Relaxed structures: amorphous SiO2/HfO2 with an oxide layer of 50% Ag and 50% Nd

Each slab has the added oxide between SiO2 below and HfO2 above. Learned potentials melted, quenched and relaxed it. DFT then relaxed only its middle, for up to 12 steps.

A slab (Ag4Hf24Nd4O104Si24), relaxed in r2SCAN:
160
Lattice="10.5 0 0 0 10.5 0 0 0 29" pbc="T T F"
O 3.835 1.949 5.233
O 5.42 7.312 5.231
O 4.566 9.791 5.315
O 7.179 9.641 5.393
O 4.214 4.76 5.48
O 2.009 0.063 5.666
O 0.617 8.298 5.723
O 9.753 10.49 5.724
O 2.869 7.014 5.77
Si 5.799 8.831 5.798
Si 3.579 0.453 5.876
O 0.619 5.64 5.859
Si 4.319 6.324 5.975
O 7.817 1.751 6.082
Si 3.627 3.347 6.078
Si 8.202 0.136 6.205
Si 0.658 9.84 6.221
O 2.006 3.444 6.256
Si 1.352 7.005 6.319
O 9.778 3.491 6.367
Si 0.667 4.243 6.689
Si 8.435 2.931 7.067
O 5.976 8.555 7.391
O 3.978 0.544 7.454
O 4.425 3.103 7.474
O 7.401 4.099 7.59
O 4.625 6.351 7.578
O 0.725 9.852 7.83
O 8.092 10.269 7.799
O 1.272 7.04 7.952
Si 4.677 1.736 8.313
O 0.771 4.534 8.287
O 8.822 2.155 8.434
Si 5.634 7.336 8.404
Ag 8.663 8.12 8.407
O 6.238 1.427 8.637
Si 7.788 0.97 8.848
O 6.863 6.361 8.853
Si 0.674 5.99 9.024
Si 7.27 4.748 9.087
O 9.815 6.67 9.473
Si 0.835 9.889 9.452
O 4.025 1.875 9.785
O 5.946 4.102 9.798
O 4.928 7.761 9.825
O 8.524 4.575 9.997
O 1.77 8.697 9.99
O 1.448 0.765 10.06
O 9.911 9.685 10.138
Ag 3.913 9.8 10.212
O 7.83 0.475 10.348
O 1.669 6.054 10.321
Si 8.655 9.821 11.147
Si 1.587 7.512 11.158
O 4.42 5.58 11.297
Si 4.418 1.738 11.38
Si 5.656 4.483 11.357
Si 4.563 7.209 11.41
O 7.906 8.463 11.408
Si 1.438 1.326 11.602
Nd 8.882 6.179 11.623
O 5.307 0.458 11.674
O 0.5 2.632 11.688
O 3.058 7.66 11.826
O 5 3.125 12.025
O 2.953 1.625 12.092
O 6.836 5.155 12.133
O 0.329 7.529 12.08
Ag 2.471 4.842 12.242
O 5.503 7.793 12.513
O 8.791 0.038 12.629
O 0.867 0.206 12.657
O 9.633 4.48 13.117
Si 0.192 3.293 13.208
Nd 6.346 9.631 13.352
Si 10.058 0.458 13.6
O 1.657 3.631 13.787
O 10.026 2.012 14.019
Ag 7.676 4.03 14.083
O 4.819 0.192 14.599
Nd 3.79 3.02 14.798
O 9.884 10.031 14.916
O 5.831 4.015 15.096
O 7.561 8.654 15.476
O 7.632 0.808 15.679
Si 8.492 9.948 15.773
O 2.717 1.3 16.134
O 2.88 4.386 16.217
Hf 4.063 10.331 16.308
O 3.045 8.704 16.481
Nd 6.745 4.624 17.04
O 5.588 2.423 17.445
O 8.362 6.412 17.426
O 8.681 9.829 17.4
O 5.718 6.758 17.505
O 5.828 9.888 17.495
O 0.437 2.93 17.586
O 8.236 2.926 17.583
O 0.586 6.433 17.563
Hf 7.28 1.234 17.696
Hf 1.723 4.645 17.709
Hf 7.321 8.029 17.669
O 0.927 9.919 17.817
Hf 1.729 1.384 17.924
Hf 1.924 7.977 17.985
O 2.942 6.103 18.439
O 3.584 0.642 18.52
O 2.785 3.087 18.694
Hf 9.673 6.328 19.129
Hf 4.638 2.712 19.164
Hf 9.6 3.022 19.189
Hf 4.685 6.546 19.18
Hf 9.912 9.88 19.2
O 8.662 1.07 19.25
O 8.665 8.18 19.26
O 3.498 8.357 19.25
Hf 4.856 9.819 19.308
O 5.44 4.588 19.372
O 8.551 4.701 19.457
O 0.597 4.655 19.633
O 6.066 8.147 19.646
O 5.951 1.118 19.686
O 0.69 1.166 19.705
O 0.686 8.12 19.68
O 4.756 2.898 21.331
O 10.01 2.882 21.332
O 4.759 6.388 21.331
O 10.014 6.385 21.333
O 4.757 9.886 21.324
O 10.007 9.891 21.326
O 2.034 2.892 21.53
O 7.284 2.892 21.526
O 2.037 6.389 21.527
O 7.289 6.386 21.52
O 2.034 9.891 21.519
O 7.281 9.887 21.53
Hf 0.919 1.14 21.813
Hf 6.172 1.14 21.812
Hf 0.921 4.64 21.818
Hf 6.168 4.641 21.816
Hf 0.922 8.141 21.81
Hf 6.17 8.135 21.812
Hf 3.505 2.892 22.917
Hf 8.755 2.887 22.914
Hf 3.507 6.391 22.916
Hf 8.755 6.386 22.913
Hf 3.505 9.89 22.907
Hf 8.758 9.887 22.912
O 2.358 1.139 23.338
O 4.798 1.142 23.279
O 7.609 1.141 23.34
O 10.048 1.135 23.286
O 2.358 4.644 23.347
O 4.799 4.643 23.291
O 7.607 4.64 23.342
O 10.048 4.636 23.288
O 2.358 8.144 23.337
O 4.799 8.141 23.283
O 7.608 8.133 23.34
O 10.049 8.142 23.28

A slab (Ag4Hf24Nd4O104Si24), relaxed in r2SCAN:
160
Lattice="10.5 0 0 0 10.5 0 0 0 29" pbc="T T F"
O 3.696 0.195 5.245
O 1.957 2.213 5.283
O 0.95 10.071 5.332
O 6.264 9.827 5.445
O 7.103 7.134 5.618
O 8.821 9.131 5.628
Si 2.177 0.62 5.705
O 6.562 4.452 5.713
O 9.173 5.46 5.709
O 1.336 4.87 5.799
O 0.394 7.495 5.96
Si 5.102 0.3 6.101
Si 2.313 3.588 6.149
O 3.919 3.954 6.058
Si 7.304 8.705 6.073
Si 10.387 9.056 6.116
O 5.554 1.892 6.221
Si 7.601 5.665 6.155
Si 0.138 5.901 6.31
Si 5.445 3.518 6.515
O 2.238 0.575 7.314
O 4.855 10.169 7.586
O 2.057 3.175 7.697
O 6.982 8.707 7.687
O 10.259 9.547 7.659
O 7.612 5.646 7.778
O 0.058 5.784 7.924
O 5.776 3.847 8.105
Si 1.889 1.726 8.381
O 4.657 7.613 8.491
Si 5.565 8.991 8.451
O 0.335 1.472 8.777
Si 6.919 4.729 8.909
Si 10.296 10.442 8.987
O 3.108 1.422 9.429
O 7.936 3.622 9.482
Si 0.3 5.915 9.534
O 8.806 0.133 9.628
O 1.15 7.291 9.752
O 3 9.29 9.753
O 5.406 9.978 9.805
O 6.203 5.738 9.904
Si 4.938 6.741 9.933
Si 3.899 0.109 10.058
O 1.294 4.732 10.082
O 0.571 9.753 10.223
O 3.657 5.836 10.26
O 9.439 5.926 10.436
Si 1.698 8.634 10.428
Si 8.159 3.104 10.999
Si 2.595 4.894 11.041
Si 8.271 0.271 11.167
O 5.379 7.726 11.153
O 7.406 1.678 11.254
O 9.73 2.853 11.335
O 3.175 3.443 11.491
O 7.424 9.466 11.519
O 3.846 0.653 11.607
O 7.656 4.377 11.856
Si 8.673 5.691 11.916
O 2.146 8.405 11.974
Si 6.648 8.174 12.126
O 1.395 1.634 12.152
Si 2.997 1.986 12.231
O 7.733 6.979 12.209
O 9.468 0.473 12.278
O 2.163 5.74 12.371
Si 10.32 1.853 12.488
O 9.684 5.358 13.072
Si 2.15 7.226 13.091
O 6.058 8.583 13.564
O 3.561 1.858 13.709
O 0.808 7.213 13.94
O 10.192 2.535 13.982
O 3.416 7.447 14.107
Nd 4.079 10.058 14.051
Nd 0.633 4.91 14.598
O 2.975 4.594 14.652
O 2.075 9.91 15.008
Ag 1.206 1.348 15.41
Ag 8.356 2.364 15.531
Ag 3.674 2.764 15.707
Hf 3.691 6.056 15.676
Nd 6.965 8.352 15.796
O 5.509 10.4 15.764
Nd 0.636 8.419 15.916
O 5.644 6.413 16.076
O 9.049 7.255 16.078
O 1.733 6.295 16.24
O 6.901 2.22 17.417
O 0.774 2.27 17.529
O 3.785 4.88 17.6
O 7.319 9.947 17.586
Hf 5.551 0.565 17.684
O 3.824 2.036 17.73
O 0.495 10.045 17.679
O 3.7 9.992 17.718
O 3.724 7.308 17.77
Ag 9.081 0.959 17.877
Hf 9.021 6.388 17.909
O 7.169 7.448 17.956
O 0.385 7.48 18.035
Hf 2.127 0.681 18.149
O 0.001 4.924 18.093
O 7.575 4.924 18.08
Hf 5.63 6.037 18.181
Hf 1.965 6.037 18.301
Hf 7.154 3.209 19.128
Hf 0.427 3.28 19.197
Hf 3.852 3.353 19.264
Hf 3.805 8.666 19.311
O 5.516 4.458 19.446
Hf 7.348 8.884 19.413
O 5.54 9.798 19.366
O 2.109 4.432 19.509
Hf 0.266 8.884 19.486
O 9.06 9.86 19.593
O 2.075 1.981 19.748
O 5.534 1.989 19.692
O 9.046 2.619 19.686
O 9.02 7.323 19.739
O 2.086 9.793 19.653
O 2.13 7.305 19.821
O 5.444 7.286 19.774
O 0.297 0.358 21.39
O 3.794 0.358 21.388
O 7.299 0.358 21.389
O 0.299 5.607 21.387
O 3.802 5.609 21.389
O 7.303 5.608 21.385
O 0.302 2.886 21.587
O 3.803 2.886 21.588
O 7.304 2.887 21.585
O 0.302 8.136 21.583
O 3.801 8.137 21.583
O 7.3 8.136 21.58
Hf 2.051 1.774 21.874
Hf 5.554 1.776 21.873
Hf 9.052 1.774 21.875
Hf 2.052 7.025 21.87
Hf 5.551 7.025 21.868
Hf 9.051 7.024 21.868
Hf 0.302 4.36 22.975
Hf 3.803 4.36 22.975
Hf 7.304 4.363 22.973
Hf 0.299 9.611 22.973
Hf 3.8 9.612 22.973
Hf 7.3 9.609 22.972
O 2.049 0.406 23.347
O 5.548 0.407 23.345
O 9.049 0.407 23.349
O 2.052 5.655 23.343
O 5.554 5.656 23.342
O 9.051 5.659 23.346
O 2.051 3.214 23.402
O 5.555 3.216 23.399
O 9.052 3.217 23.399
O 2.05 8.465 23.395
O 5.551 8.464 23.396
O 9.048 8.466 23.392

A slab (Ag4Hf24Nd4O104Si24), relaxed in r2SCAN:
160
Lattice="10.5 0 0 0 10.5 0 0 0 29" pbc="T T F"
O 8.274 3.358 5.248
O 6.327 1.685 5.33
O 5.627 4.313 5.564
O 10.084 5.055 5.657
O 4.597 10.316 5.689
O 1.891 0.118 5.788
Si 6.782 3.162 5.82
O 0.167 2.249 5.963
Si 9.652 3.538 6.104
O 1.067 7.062 6.11
O 9.02 7.674 6.13
O 9.786 10.264 6.089
O 7.184 9.766 6.192
Si 5.993 0.391 6.257
O 3.271 8.268 6.329
O 3.303 5.57 6.405
Si 3.222 9.884 6.41
Si 0.534 0.724 6.492
Si 10.114 6.482 6.468
Si 8.67 9.215 6.62
Si 4.653 4.762 6.829
Si 2.508 6.942 6.822
O 6.888 3.154 7.448
O 4.352 3.371 7.666
O 9.363 3.619 7.687
O 5.704 0.952 7.781
O 5.41 5.811 7.795
O 3.261 10.345 7.962
O 0.81 0.624 8.121
O 9.987 6.098 8.06
O 8.748 9.251 8.242
Si 5.638 2.513 8.254
O 2.224 7.022 8.414
Si 9.175 4.836 8.726
O 6.569 7.898 8.739
Si 2.168 0.381 9.011
O 7.698 5.417 8.99
Si 6.348 6.304 8.995
Si 7.623 8.992 9.392
O 5.823 2.429 9.829
O 1.75 9.371 9.775
O 6.95 10.4 9.847
Si 2.137 7.76 9.861
O 9.954 4.676 10.146
O 2.535 1.367 10.182
O 5.644 6.124 10.439
O 3.568 7.726 10.612
Si 6.177 1.047 10.689
O 0.981 6.957 10.718
O 8.294 8.321 10.71
O 4.76 0.512 11.234
Si 0.398 5.486 11.311
Si 4.863 7.21 11.448
O 1.735 4.569 11.521
Si 3.335 1.163 11.635
Ag 7.912 4.842 11.586
O 5.896 8.452 11.736
O 7.108 1.653 11.823
Ag 0.683 9.245 11.958
O 3.528 2.729 12.065
Si 7.484 8.25 12.159
Ag 5.311 4.237 12.415
O 10.025 5.6 12.62
Si 2.297 3.634 12.724
O 2.574 0.318 12.754
O 4.487 6.421 12.765
O 7.585 6.853 12.874
O 8.078 9.5 13.017
O 1.19 2.598 13.292
Si 7.204 2.043 13.414
O 7.218 3.659 13.535
O 8.701 1.497 13.779
O 0.046 10.149 13.921
O 2.948 4.375 13.979
Si 8.951 10.429 14.034
O 6.091 1.286 14.261
Hf 1.477 1.055 14.509
Nd 8.342 5.548 14.578
Nd 4.259 5.976 15.01
Ag 1.128 4.199 15.317
O 8.415 10.139 15.543
O 3.126 1.039 15.636
O 7.974 7.585 15.745
Nd 5.112 10.342 15.67
O 4.87 8.006 15.848
O 6.354 5.653 15.891
O 0.373 1.879 15.966
O 10.144 5.645 15.955
O 2.448 6.869 16.223
Si 8.795 8.812 16.396
O 10.356 8.557 16.543
Hf 0.643 6.834 17.087
Hf 6.479 7.191 17.202
O 5.602 0.949 17.596
O 2.276 9.412 17.631
Nd 3.343 2.246 17.794
Hf 10.368 2.446 17.785
O 1.513 3.859 17.756
Hf 3.488 7.86 17.78
O 8.056 8.846 17.832
O 8.591 3.625 17.852
O 5.383 3.481 17.98
O 4.721 6.213 18.031
O 5.32 8.852 17.974
O 8.862 1.081 18.215
Hf 7.032 2.234 18.37
O 1.175 1.329 18.715
O 10.207 6.028 18.793
O 7.119 6.053 18.847
O 2.092 6.669 18.75
Hf 5.313 4.864 19.357
Hf 8.698 4.928 19.418
Hf 1.843 10.107 19.433
O 3.594 0.844 19.51
Hf 1.558 4.913 19.467
Hf 8.543 9.99 19.487
Hf 5.266 10.174 19.477
O 6.914 0.923 19.832
O 3.424 4.029 19.82
O 10.395 3.666 19.924
O 3.52 8.802 19.915
O 10.437 9.269 19.868
O 6.987 3.651 19.959
O 6.933 8.903 20.06
O 1.702 4.872 21.596
O 5.204 4.877 21.597
O 8.695 4.877 21.598
O 1.702 10.121 21.591
O 5.203 10.125 21.592
O 8.694 10.126 21.592
O 1.706 2.346 21.786
O 5.207 2.348 21.792
O 8.705 2.35 21.79
O 1.705 7.595 21.788
O 5.205 7.598 21.792
O 8.704 7.598 21.79
Hf 3.456 3.462 22.078
Hf 6.955 3.466 22.081
Hf 10.456 3.461 22.078
Hf 3.457 8.71 22.075
Hf 6.954 8.715 22.078
Hf 10.455 8.71 22.074
Hf 1.705 0.874 23.174
Hf 5.206 0.875 23.177
Hf 8.704 0.876 23.176
Hf 1.705 6.125 23.178
Hf 5.206 6.126 23.182
Hf 8.703 6.127 23.181
O 10.454 4.831 23.549
O 3.454 10.08 23.546
O 10.453 10.08 23.544
O 3.455 2.021 23.604
O 6.956 2.023 23.604
O 10.457 2.021 23.603
O 3.455 4.83 23.551
O 6.953 4.833 23.559
O 3.454 7.273 23.605
O 6.956 7.274 23.606
O 10.456 7.273 23.604
O 6.953 10.082 23.554

A slab (Ag4Hf24Nd4O104Si24), relaxed in r2SCAN:
160
Lattice="10.5 0 0 0 10.5 0 0 0 29" pbc="T T F"
O 10.432 10.447 5.018
O 2.629 0.649 5.119
O 0.204 5.222 5.116
O 7.85 9.579 5.141
O 2.8 4.302 5.236
O 0.784 2.546 5.296
O 5.471 4.987 5.348
O 8.093 5.905 5.307
O 6.049 7.687 5.5
O 9.876 7.841 5.469
O 5.212 10.276 5.515
Si 1.084 0.961 5.599
Si 1.238 4.073 5.697
Si 9.383 9.387 5.711
O 4.524 2.376 5.831
Si 6.55 6.152 5.814
Si 9.622 6.257 5.816
Si 4.257 4.004 5.931
Si 6.425 9.243 5.899
Si 4.026 0.804 5.987
O 1.032 0.646 7.187
O 1.184 4.244 7.309
O 9.28 9.691 7.316
O 6.723 6.075 7.408
O 9.85 6.064 7.435
O 3.598 0.367 7.521
O 4.113 4.438 7.488
O 6.734 9.429 7.501
Si 2.177 0.593 8.309
Si 0.467 5.274 8.329
Si 8.024 10.09 8.265
O 7.815 1.216 8.355
O 5.628 2.714 8.634
Si 4.776 4.073 8.906
O 1.557 6.284 8.982
Si 6.453 6.543 9.005
O 2.263 1.974 9.075
Si 6.489 1.547 9.272
O 5.556 7.905 9.315
O 1.903 9.862 9.319
O 5.674 0.153 9.441
O 5.676 5.241 9.519
O 10.386 4.403 9.614
O 8.339 9.657 9.797
O 3.636 3.891 10.019
O 7.753 6.738 9.972
Si 5.348 9.261 10.215
O 10.157 7.238 10.438
Si 2.834 2.57 10.451
Si 1.171 6.714 10.493
O 6.882 2.07 10.729
Si 2.316 9.43 10.831
O 3.933 9.42 10.915
O 2.122 7.823 11.085
Si 0.381 4.074 11.166
Si 8.78 6.976 11.217
O 3.7 1.583 11.35
O 1.532 2.949 11.3
Si 7.951 9.72 11.367
O 6.386 9.272 11.493
O 1.197 5.474 11.552
O 1.452 10.223 11.912
O 8.608 8.43 12.081
O 8.303 0.592 12.188
O 9.847 3.586 12.248
O 6.015 5.895 12.242
Si 7.142 1.797 12.288
O 8.739 6.042 12.509
O 7.208 3.35 12.838
O 4.533 3.759 12.847
Si 5.958 4.481 12.957
O 5.984 1.082 13.155
Ag 0.267 1.43 13.159
Hf 4.183 1.859 13.262
Ag 1.411 6.71 13.622
Nd 6.896 7.259 13.753
Ag 1.817 9.429 13.785
Nd 9.181 4.449 14.269
O 2.674 1.165 14.351
O 6.25 4.915 14.541
O 9.356 2.239 14.922
O 5.255 8.119 15.063
O 0.508 5.504 15.198
O 4.538 2.635 15.266
Ag 10.081 7.608 15.549
O 2.562 8.61 15.502
O 8.013 6.424 15.651
O 3.643 6.082 15.804
Si 3.906 7.722 15.809
Hf 4.906 4.45 15.988
Hf 2.856 1.852 16.234
O 1.263 3.047 16.265
O 1.18 0.435 16.586
Hf 10.183 1.826 16.623
Nd 1.636 5.191 17.177
O 3.509 3.699 17.341
O 3.931 8.192 17.375
O 3.635 0.446 17.497
O 8.931 0.4 17.49
O 1.168 7.541 17.512
O 9.105 4.224 17.57
O 6.046 4.539 17.571
Hf 7.719 5.809 17.614
Hf 2.125 9.389 17.571
Nd 7.261 9.214 17.73
O 8.895 7.528 17.847
O 6.248 7.15 18.161
O 0.06 2.241 18.689
O 5.555 2.113 18.847
O 0.548 9.48 19.026
Hf 10.428 7.545 19.064
Hf 4.543 3.801 19.174
O 3.805 5.781 19.161
Hf 4.567 7.616 19.206
O 5.689 9.517 19.331
Hf 9.584 0.5 19.398
Hf 4.407 0.638 19.4
Hf 9.335 3.676 19.549
O 0.872 5.787 19.48
O 3.034 9.283 19.488
O 3.13 2.323 19.621
O 8.208 5.557 19.706
O 8.318 9.462 19.76
O 8.417 1.977 20.054
O 0.419 3.848 21.032
O 5.663 4.333 20.99
O 5.74 7.481 20.962
O 0.535 0.546 21.126
O 5.834 0.635 21.235
O 3.1 4.138 21.237
O 3.022 7.6 21.178
O 0.528 7.661 21.164
O 3.039 0.482 21.323
Hf 2.199 2.346 21.465
O 8.294 3.839 21.527
Hf 1.993 5.801 21.484
Hf 1.911 9.297 21.548
Hf 7.026 9.295 21.471
Hf 7.235 5.665 21.654
O 8.27 7.691 21.698
O 8.345 0.207 22.123
Hf 7.147 2.144 22.613
Hf 4.509 7.573 22.592
Hf 9.873 4.025 22.711
Hf 4.629 4.274 22.746
Hf 9.931 7.366 22.749
Hf 4.561 0.387 22.845
Hf 10.106 0.687 22.844
O 3.786 2.351 22.915
O 0.87 2.35 22.991
O 5.858 6.103 23.029
O 5.805 9.11 23.041
O 0.679 5.777 23.053
O 3.366 5.891 23.082
O 8.739 5.717 23.172
O 3.255 9.234 23.154
O 0.278 9.261 23.197
O 6.318 3.63 23.533
O 8.957 2.297 23.553
O 6.087 1.077 23.853

A slab (Ag4Hf24Nd4O104Si24), relaxed in r2SCAN:
160
Lattice="10.5 0 0 0 10.5 0 0 0 29" pbc="T T F"
O 8.019 7.15 5.186
O 6.321 9.27 5.292
O 5.318 6.712 5.438
O 8.17 0.663 5.642
O 4.869 4.063 5.579
O 5.598 1.404 5.814
O 0.346 6.641 5.834
Si 6.573 7.713 5.765
O 3.066 2.214 5.992
Si 6.651 0.181 6.079
O 2.818 5.676 6.085
O 0.367 1.914 6.23
Si 4.449 5.534 6.179
Si 9.285 6.987 6.225
Si 4.62 2.615 6.312
O 8.524 3.012 6.411
Si 9.27 1.555 6.507
O 1.88 10.378 6.557
Si 1.857 1.486 6.789
Si 1.638 6.504 6.836
O 9.398 8.479 6.877
O 8.886 5.684 7.107
O 2.342 7.92 7.155
O 6.735 7.722 7.384
Si 8.494 4.187 7.524
O 6.513 10.289 7.677
O 9.37 0.597 7.83
O 4.791 5.529 7.774
Si 1.972 9.331 7.79
O 4.869 2.918 7.913
Si 9.541 9.507 8.133
O 7.057 4.287 8.224
O 1.124 5.967 8.302
O 2.27 1.735 8.377
Si 6.81 8.898 8.494
O 9.59 3.572 8.552
Si 5.484 4.293 8.569
O 0.569 9.319 8.627
O 3.149 9.835 8.782
O 8.354 9.019 9.141
Si 2.776 0.738 9.541
O 5.803 8.735 9.715
O 1.434 3.991 9.895
Si 1.347 5.635 9.884
Si 10.28 3.924 9.983
O 5.152 4.266 10.109
O 4.096 1.274 10.262
O 10.222 5.579 10.345
O 1.617 0.469 10.668
O 2.368 6.476 10.77
Ag 9.39 7.935 10.961
O 9.816 2.992 11.177
Si 5.696 8.712 11.351
Si 5.359 4.201 11.729
O 4.343 7.918 11.742
Si 4.552 1.147 11.807
O 5.598 10.354 11.879
O 7.048 8.159 11.975
O 6.824 4.617 12.128
Si 3.364 6.632 12.126
O 5.074 2.614 12.234
Si 1.669 0.501 12.29
O 4.207 5.24 12.256
O 3.264 0.613 12.666
Si 10.432 3.057 12.723
O 0.858 1.724 12.876
O 0.752 4.356 13.118
O 9.933 7.617 13.063
O 1.219 9.649 13.089
Ag 7.482 10.468 13.071
Nd 7.91 6.241 13.228
O 2.581 6.979 13.466
O 9.077 2.858 13.607
Si 10.411 8.887 13.915
O 9.333 10.07 13.996
O 6.288 6.549 14.639
O 9.077 5.21 14.93
Ag 5.925 1.412 15.01
Nd 1.4 5.542 14.979
Si 8.988 3.616 15.054
Nd 2.891 9.467 15.081
O 3.532 4.699 15.325
O 3.873 0.94 15.426
O 0.558 8.454 15.371
Ag 8.522 0.628 15.749
O 7.623 3.014 15.739
Hf 4.989 5.952 15.85
O 10.328 3.215 15.874
O 3.862 7.65 15.952
Nd 3.673 2.874 16.875
O 5.633 4.361 17.177
O 1.78 4.267 17.338
O 2.165 9.419 17.415
O 1.803 1.56 17.483
O 5.641 1.649 17.548
O 1.83 6.886 17.537
O 8.901 9.537 17.462
O 8.994 7.022 17.569
O 5.529 9.375 17.618
O 8.962 1.899 17.739
O 5.588 6.866 17.672
Hf 0.27 8.299 17.704
Hf 0.358 2.879 17.785
Hf 7.12 2.917 17.764
Hf 3.791 8.214 17.978
Hf 7.269 8.338 18.026
O 3.743 4.465 19.034
O 7.406 4.504 19.015
Hf 1.957 5.503 18.985
Hf 2.074 0.359 19.086
Hf 5.44 0.38 19.128
Hf 9.02 0.395 19.135
O 0.013 4.465 19.074
Hf 5.449 5.444 19.109
O 0.268 9.709 19.149
Hf 9.018 5.801 19.173
O 3.747 9.653 19.404
O 7.292 9.731 19.433
O 3.739 1.645 19.517
O 3.73 6.914 19.53
O 0.228 7.041 19.531
O 0.269 1.704 19.582
O 7.198 1.759 19.566
O 7.269 7.026 19.598
O 1.987 0.572 21.219
O 5.497 0.573 21.22
O 8.991 0.574 21.219
O 1.992 5.821 21.224
O 5.487 5.822 21.227
O 8.996 5.825 21.226
O 1.996 3.1 21.407
O 5.49 3.101 21.413
O 8.993 3.1 21.413
O 1.993 8.347 21.417
O 5.492 8.349 21.415
O 8.99 8.349 21.415
Hf 0.243 1.981 21.7
Hf 3.742 1.983 21.698
Hf 7.241 1.984 21.701
Hf 0.241 7.23 21.709
Hf 3.741 7.23 21.709
Hf 7.24 7.233 21.706
Hf 1.994 4.565 22.805
Hf 5.491 4.566 22.808
Hf 8.995 4.566 22.806
Hf 1.992 9.816 22.804
Hf 5.493 9.817 22.803
Hf 8.992 9.82 22.804
O 0.241 0.61 23.174
O 3.739 0.607 23.166
O 7.244 0.612 23.175
O 0.245 3.416 23.226
O 3.741 3.413 23.233
O 7.241 3.419 23.229
O 0.246 5.859 23.184
O 3.737 5.856 23.183
O 7.242 5.859 23.177
O 0.24 8.669 23.232
O 3.744 8.666 23.235
O 7.24 8.669 23.233

A slab (Ag4Hf24Nd4O104Si24), relaxed in r2SCAN:
160
Lattice="10.5 0 0 0 10.5 0 0 0 29" pbc="T T F"
O 5.676 0.878 5.18
O 5.989 3.707 5.312
O 4.788 8.552 5.396
O 7.83 5.786 5.588
O 5.156 6.067 5.942
O -0.001 6.681 6.035
Si 5.198 10.013 5.999
Si 5.959 2.256 6.062
Si 6.423 5.077 6.088
O 2.629 6.923 6.074
Si 4.192 7.309 6.302
Si 8.938 6.659 6.442
O 8.448 8.192 6.435
O 2.158 2.069 6.456
O 1.403 4.589 6.452
O 8.978 0.225 6.67
O 7.445 2.252 6.685
O 3.774 10.405 6.668
Si 1.363 6.176 6.775
O 10.113 2.678 6.978
O 6.44 9.789 7.02
Si 1.163 3.161 7.138
O 4.737 2.256 7.162
Si 8.029 9.513 7.228
Si 3.377 1.341 7.252
Si 8.837 1.728 7.283
O 6.666 4.734 7.682
O 4.245 7.67 7.9
O 8.926 6.031 7.953
O 1.363 6.406 8.403
O 6.693 7.176 8.523
Si 7.486 5.762 8.636
O 2.813 1.052 8.749
O 1.645 3.34 8.694
O 8.263 9.516 8.838
O 8.643 1.626 8.89
Si 5.213 7.354 9.14
Si 2.547 2.405 9.643
O 6.417 3.225 9.669
O 4.952 5.726 9.656
Si 0.587 6.574 9.844
O 9.981 7.768 9.788
O 3.851 3.3 10.018
Si 7.722 2.274 10.102
Si 5.216 4.185 10.196
O 10.341 5.162 10.243
O 7.736 5.463 10.184
Si 8.957 8.955 10.178
O 5.185 8.279 10.437
O 7.071 1.072 10.9
O 1.786 2.055 11.009
O 8.691 3.237 11.022
O 1.636 6.841 11.042
O 9.78 10.074 11.008
Si 8.973 4.848 11.1
O 7.792 8.379 11.214
Ag 2.118 4.68 11.67
Si 6.234 8.224 11.688
O 5.422 4.294 11.825
O 9.019 5.526 12.541
O 6.339 6.766 12.485
Si 2.068 1.584 12.552
Si 10.017 10.134 12.629
Nd 5.847 0.954 12.683
O 3.55 1.083 12.815
O 5.786 9.273 12.769
O 0.943 0.454 12.897
Si 5.289 5.543 12.876
O 3.838 6.165 12.907
O 10.253 8.576 13.139
Nd 1.919 7.41 13.279
O 8.768 0.303 13.383
O 1.851 2.996 13.418
Nd 8.399 7.38 13.852
O 5.828 4.882 14.284
O 6.316 1.632 14.893
O 1.989 5.683 14.88
Ag 9.657 1.172 15.102
Hf 2.084 3.812 15.189
O 1.883 8.77 15.163
O 7.292 8.945 15.304
Hf 5.954 3.448 15.6
O 9.146 6.084 15.628
O 4.423 10.141 15.817
O 1.253 1.549 15.915
O 3.947 3.253 15.972
O 7.972 3.592 16.047
O 0.167 3.826 16.014
Hf 2.499 10.346 16.105
Hf 6.311 10.364 16.061
Si 9.251 4.625 16.228
Ag 2.879 6.969 16.559
Ag 0.29 8.029 16.979
O 6.055 1.598 17.657
Hf 0.844 2.459 17.7
O 5.882 4.122 17.692
O 2.736 1.427 17.833
O 2.164 9.441 17.805
O 9.372 1.828 17.872
O 2.241 4 17.865
O 9.184 4.564 17.886
O 6.432 9.35 17.951
O 9.13 9.442 18
Hf 4.12 2.925 18.215
Hf 7.69 2.946 18.336
O 3.669 6.56 18.577
Si 7.819 8.686 18.564
O 7.893 7.082 18.817
O 0.616 6.632 18.924
Nd 5.732 5.91 19.272
Hf 2.438 0.045 19.441
O 0.797 1.459 19.446
Hf 2.234 5.454 19.379
Hf 5.852 0.322 19.498
Hf 9.559 0.366 19.486
Hf 9.512 5.661 19.518
O 7.651 1.462 19.705
O 4.333 1.586 19.686
O 4.036 4.246 19.846
O 7.676 4.314 19.885
O 4.224 9.538 19.946
O 0.505 4.291 19.967
O 7.668 9.425 20.023
O 0.618 9.571 20.02
O 2.384 0.196 21.592
O 5.884 0.2 21.592
O 9.377 0.201 21.593
O 2.385 5.446 21.591
O 5.883 5.449 21.59
O 9.376 5.45 21.591
O 2.389 2.92 21.783
O 5.889 2.923 21.788
O 9.388 2.924 21.789
O 2.39 8.171 21.784
O 5.89 8.173 21.789
O 9.387 8.175 21.789
Hf 0.639 4.037 22.075
Hf 4.139 4.038 22.075
Hf 7.637 4.04 22.078
Hf 0.639 9.287 22.076
Hf 4.14 9.287 22.077
Hf 7.637 9.29 22.08
Hf 2.389 1.451 23.175
Hf 5.889 1.452 23.178
Hf 9.388 1.454 23.178
Hf 2.389 6.7 23.174
Hf 5.889 6.7 23.177
Hf 9.388 6.703 23.177
O 0.635 0.158 23.545
O 4.139 0.158 23.548
O 0.635 5.408 23.543
O 4.138 5.407 23.547
O 7.634 0.161 23.552
O 0.641 2.599 23.602
O 4.137 2.599 23.602
O 7.64 2.602 23.604
O 7.634 5.41 23.55
O 0.641 7.848 23.601
O 4.138 7.849 23.602
O 7.64 7.852 23.604
